Relaxed crystal structures

ErZrSbO5 (P4mm), relaxed in r2SCAN+rVV10:
{"group": "P4mm", "cell": {"a": 3.939, "c": 8.495}, "sites": [["Er", "1a", 0, 0, 0], ["Zr", "1a", 0, 0, 0.4689], ["Sb", "1b", 0.5, 0.5, 0.742], ["O", "1a", 0, 0, 0.2448], ["O", "2c", 0.5, 0, 0.552], ["O", "2c", 0.5, 0, 0.8893]]}

ErZrSbO5 (P21/c), relaxed in r2SCAN+rVV10:
{"group": "P2_1/c", "cell": {"a": 15.408, "b": 5.236, "c": 5.316, "beta": 93.47}, "sites": [["Zr", "4e", 0.0895, 0.0317, 0.1946], ["Er", "4e", 0.2402, 0.9828, 0.7218], ["Sb", "4e", 0.4078, -0.0006, 0.236], ["O", "4e", 0.0146, 0.2928, 0.3745], ["O", "4e", 0.1577, 0.7615, 0.439], ["O", "4e", 0.1758, 0.26, 0.4784], ["O", "4e", 0.3532, 0.2669, 0.4551], ["O", "4e", 0.3446, 0.7631, 0.4925]]}

ErZrSbO5 (Pcca), relaxed in r2SCAN+rVV10:
{"group": "Pcca", "cell": {"a": 5.229, "b": 15.299, "c": 5.266}, "sites": [["Er", "4c", 0, 0.241, 0.25], ["Zr", "4c", 0, 0.918, 0.25], ["Sb", "4c", 0, 0.5919, 0.25], ["O", "4d", 0.25, 0, 0.0554], ["O", "8f", 0.2144, 0.1673, 0.9595], ["O", "8f", 0.25, 0.3481, 0.008]]}

ErZrSbO5 (C2/m), relaxed in r2SCAN+rVV10:
{"group": "C2/m", "cell": {"a": 17.122, "b": 3.588, "c": 7.59, "beta": 114}, "sites": [["Er", "2a", 0, 0, 0], ["Er", "2c", 0, 0, 0.5], ["Sb", "4i", 0.1538, 0.5, 0.8881], ["Zr", "4i", 0.1575, 0.5, 0.3931], ["O", "4i", 0.0899, 0, 0.8294], ["O", "4i", 0.0786, 0, 0.3246], ["O", "4i", 0.0925, 0.5, 0.0733], ["O", "4i", 0.0926, 0.5, 0.5888], ["O", "4i", 0.2333, 0, 0.3623]]}

ErZrSbO5 (C2221), no spin, relaxed in r2SCAN+rVV10:
{"group": "C222_1", "cell": {"a": 5.349, "b": 15.45, "c": 5.283}, "sites": [["Er", "4b", 0, 0.2487, 0.25], ["Zr", "4b", 0, 0.9069, 0.25], ["Sb", "4b", 0, 0.5986, 0.25], ["O", "4a", 0.9276, 0, 0], ["O", "8c", 0.2335, 0.3327, 0.988], ["O", "8c", 0.2498, 0.3443, 0.4914]]}

ErZrSbO5 (C2/c), relaxed in r2SCAN+rVV10:
{"group": "C2/c", "cell": {"a": 16.083, "b": 10.61, "c": 5.239, "beta": 106.03}, "sites": [["Zr", "8f", 0.0888, 0.1106, 0.1158], ["Sb", "8f", 0.0948, 0.3699, 0.6116], ["Er", "8f", 0.2507, 0.1255, 0.7562], ["O", "4e", 0, 0.9473, 0.25], ["O", "4e", 0, 0.2015, 0.25], ["O", "8f", 0.1661, 0.013, 0.424], ["O", "8f", 0.161, 0.5107, 0.3934], ["O", "8f", 0.168, 0.265, 0.4543], ["O", "8f", 0.1502, 0.242, 0.9299]]}

ErZrSbO5 (Pbcn), relaxed in r2SCAN+rVV10:
{"group": "Pbcn", "cell": {"a": 15.459, "b": 10.669, "c": 5.252}, "sites": [["Zr", "8d", 0.0872, 0.1082, 0.0388], ["Sb", "8d", 0.0951, 0.369, 0.5398], ["Er", "8d", 0.2522, 0.1224, 0.5431], ["O", "4c", 0, 0.9513, 0.25], ["O", "4c", 0, 0.2022, 0.25], ["O", "8d", 0.1661, 0.0103, 0.2791], ["O", "8d", 0.1598, 0.512, 0.2718], ["O", "8d", 0.1755, 0.2663, 0.3304], ["O", "8d", 0.1413, 0.2448, 0.815]]}

ErZrSbO5 (Pbcn), no spin, relaxed in r2SCAN+rVV10:
{"group": "Pbcn", "cell": {"a": 15.461, "b": 10.669, "c": 5.251}, "sites": [["Zr", "8d", 0.0872, 0.1082, 0.0389], ["Sb", "8d", 0.0951, 0.3689, 0.54], ["Er", "8d", 0.2523, 0.1224, 0.543], ["O", "4c", 0, 0.9513, 0.25], ["O", "4c", 0, 0.2022, 0.25], ["O", "8d", 0.166, 0.0103, 0.2791], ["O", "8d", 0.1599, 0.512, 0.2718], ["O", "8d", 0.1755, 0.2663, 0.3304], ["O", "8d", 0.1413, 0.2448, 0.8151]]}

ErZrSbO5 (Pbca), no spin, relaxed in r2SCAN+rVV10:
{"group": "Pbca", "cell": {"a": 15.978, "b": 10.645, "c": 5.415}, "sites": [["Zr", "8c", 0.1214, 0.8509, 0.0173], ["Sb", "8c", 0.0597, 0.118, 0.5393], ["Er", "8c", 0.283, 0.8669, 0.4537], ["O", "8c", 0.194, 0.7162, 0.2349], ["O", "8c", 0.1387, 0.2638, 0.1738], ["O", "8c", 0.2013, -0.0325, 0.1907], ["O", "8c", 0.0907, 1.0124, 0.8327], ["O", "8c", 0.039, 0.7962, 0.3047]]}

ErZrSbO5 (Pca21), relaxed in r2SCAN+rVV10:
{"group": "Pca2_1", "cell": {"a": 10.939, "b": 8.269, "c": 5.493}, "sites": [["Zr", "4a", 0.8612, 0.2746, 0.005], ["Sb", "4a", 0.1073, 0.135, 0.5188], ["Er", "4a", 0.862, 0.5706, 0.4395], ["O", "4a", 0.7255, 0.3943, 0.2253], ["O", "4a", 0.27, 0.2826, 0.1461], ["O", "4a", 0.9745, 0.4176, 0.1839], ["O", "4a", 0.0101, 0.21, 0.8065], ["O", "4a", 0.8267, 0.0636, 0.1716]]}

ErZrSbO5 (P2/c), relaxed in r2SCAN+rVV10:
{"group": "P2/c", "cell": {"a": 8.048, "b": 10.746, "c": 5.266, "beta": 104.91}, "sites": [["Zr", "4g", 0.1718, 0.1069, 0.1085], ["Sb", "4g", 0.1963, 0.3661, 0.6264], ["Er", "2f", 0.5, 0.8784, 0.25], ["Er", "2f", 0.5, 0.3784, 0.25], ["O", "2e", 0, 0.9524, 0.25], ["O", "2e", 0, 0.2016, 0.25], ["O", "4g", 0.3296, 0.0144, 0.412], ["O", "4g", 0.3306, 0.5188, 0.3967], ["O", "4g", 0.3533, 0.2681, 0.4728], ["O", "4g", 0.284, 0.2389, 0.9294]]}

ErZrSbO5 (P2/c), relaxed in r2SCAN:
{"group": "P2/c", "cell": {"a": 8.089, "b": 10.857, "c": 5.291, "beta": 104.45}, "sites": [["Zr", "4g", 0.1705, 0.1048, 0.1071], ["Sb", "4g", 0.1992, 0.3626, 0.6334], ["Er", "2f", 0.5, 0.8787, 0.25], ["Er", "2f", 0.5, 0.381, 0.25], ["O", "2e", 0, 0.9531, 0.25], ["O", "2e", 0, 0.1985, 0.25], ["O", "4g", 0.3293, 0.0161, 0.4111], ["O", "4g", 0.334, 0.5229, 0.393], ["O", "4g", 0.3579, 0.27, 0.4778], ["O", "4g", 0.2817, 0.2358, 0.9295]]}

ErZrSbO5 (P-1), relaxed in r2SCAN:
{"group": "P-1", "cell": {"a": 8.053, "b": 11.612, "c": 5.302, "alpha": 77.3, "beta": 103.36, "gamma": 104.56}, "sites": [["Zr", "2i", 0.0198, 0.0979, 0.7177], ["Zr", "2i", 0.6997, 0.0986, 0.0266], ["Er", "2i", 0.3826, 0.1273, 0.378], ["Er", "2i", 0.4673, 0.3896, 0.7911], ["Sb", "2i", 0.1552, 0.3615, 0.1828], ["Sb", "2i", 0.7556, 0.3553, 0.4161], ["O", "2i", 0.8952, 0.1984, 0.8394], ["O", "2i", 0.304, 0.2827, 0.0681], ["O", "2i", 0.5635, 0.2716, 0.6078], ["O", "2i", 0.1771, 0.2252, 0.5011], ["O", "2i", 0.641, 0.2256, 0.1867], ["O", "2i", 0.3233, 0.4702, 0.4029], ["O", "2i", 0.6561, 0.4687, 0.1213], ["O", "2i", 0.8415, 0.0282, 0.3987], ["O", "2i", 0.8258, 0.9621, 0.9369], ["O", "2i", 0.5119, 0.0179, 0.7527]]}

ErZrSbO5 (P2/c), relaxed in r2SCAN:
{"group": "P2/c", "cell": {"a": 8.182, "b": 11.072, "c": 5.28, "beta": 105.04}, "sites": [["Er", "4g", 0.167, 0.1052, 0.1011], ["Sb", "4g", 0.192, 0.3422, 0.585], ["Zr", "2f", 0.5, 0.894, 0.25], ["Zr", "2f", 0.5, 0.4054, 0.25], ["O", "2e", 0, 0.9713, 0.25], ["O", "2e", 0, 0.2269, 0.25], ["O", "4g", 0.3473, 0.0223, 0.4365], ["O", "4g", 0.3558, 0.5474, 0.3711], ["O", "4g", 0.3494, 0.2842, 0.3815], ["O", "4g", 0.29, 0.208, 0.8213]]}

ErZrSbO5 (P21/c), relaxed in r2SCAN:
{"group": "P2_1/c", "cell": {"a": 8.952, "b": 7.601, "c": 6.595, "beta": 95.98}, "sites": [["Er", "4e", 0.1703, 0.1328, 0.5738], ["Zr", "4e", 0.5055, 0.6782, 0.1775], ["Sb", "4e", 0.1474, 0.6189, 0.6073], ["O", "4e", 0.267, 0.3436, 0.7775], ["O", "4e", 0.0895, 0.4255, 0.3898], ["O", "4e", 0.4016, 0.6782, 0.4497], ["O", "4e", 0.0822, 0.8517, 0.4816], ["O", "4e", 0.4182, 0.4279, 0.142]]}

ErZrSbO5 (C2/m), relaxed in r2SCAN+rVV10:
{"group": "C2/m", "cell": {"a": 15.782, "b": 3.564, "c": 7.637, "beta": 93.68}, "sites": [["Er", "4i", 0.0034, 0, 0.2396], ["Zr", "4i", 0.3408, 0, 0.9826], ["Sb", "4i", 0.3499, 0, 0.4743], ["O", "4i", 0.0824, 0, 0.0052], ["O", "4i", 0.0842, 0, 0.5148], ["O", "4i", 0.2363, 0, 0.1229], ["O", "4i", 0.4042, 0, 0.7297], ["O", "4i", 0.4109, 0, 0.241]]}

ErZrSbO5 (P21/c), relaxed in r2SCAN+rVV10:
{"group": "P2_1/c", "cell": {"a": 15.601, "b": 10.737, "c": 5.19, "beta": 93.24}, "sites": [["Er", "4e", 0.0585, 0.1376, 0.0371], ["Er", "4e", 0.4073, 0.1204, 1.0091], ["Zr", "4e", 0.2345, 0.1545, 0.5158], ["Zr", "4e", 0.4408, 0.6359, 0.9721], ["Sb", "4e", 0.1126, 0.6255, 0.0392], ["Sb", "4e", 0.2721, 0.6243, 0.4931], ["O", "4e", 0.0217, 0.6997, 0.8167], ["O", "4e", 0.0505, 0.5361, 0.2959], ["O", "4e", 0.1448, 0.0261, 0.3391], ["O", "4e", 0.1516, 0.2268, 0.7744], ["O", "4e", 0.2869, 0.0279, 0.7815], ["O", "4e", 0.3158, 0.2241, 0.2584], ["O", "4e", 0.3557, 0.7086, 0.2777], ["O", "4e", 0.3476, 0.5366, 0.7525], ["O", "4e", 0.4837, -0.0055, 0.7395], ["O", "4e", 0.4859, 0.2588, 0.2667]]}

ErZrSbO5 (P21/c), relaxed in r2SCAN:
{"group": "P2_1/c", "cell": {"a": 15.77, "b": 10.78, "c": 5.207, "beta": 93.53}, "sites": [["Er", "4e", 0.058, 0.1377, 0.0369], ["Er", "4e", 0.4064, 0.1209, 0.0085], ["Zr", "4e", 0.233, 0.1558, 0.5188], ["Zr", "4e", 0.4429, 0.6358, 0.9685], ["Sb", "4e", 0.1116, 0.6246, 0.0399], ["Sb", "4e", 0.2755, 0.6255, 0.4841], ["O", "4e", 0.02, 0.6976, 0.8218], ["O", "4e", 0.051, 0.5377, 0.3004], ["O", "4e", 0.1436, 0.0272, 0.3441], ["O", "4e", 0.1512, 0.2264, 0.7774], ["O", "4e", 0.2877, 0.0282, 0.7766], ["O", "4e", 0.3138, 0.2218, 0.2587], ["O", "4e", 0.3582, 0.708, 0.2693], ["O", "4e", 0.3511, 0.5395, 0.7422], ["O", "4e", 0.4825, 0.9951, 0.7377], ["O", "4e", 0.484, 0.258, 0.2676]]}
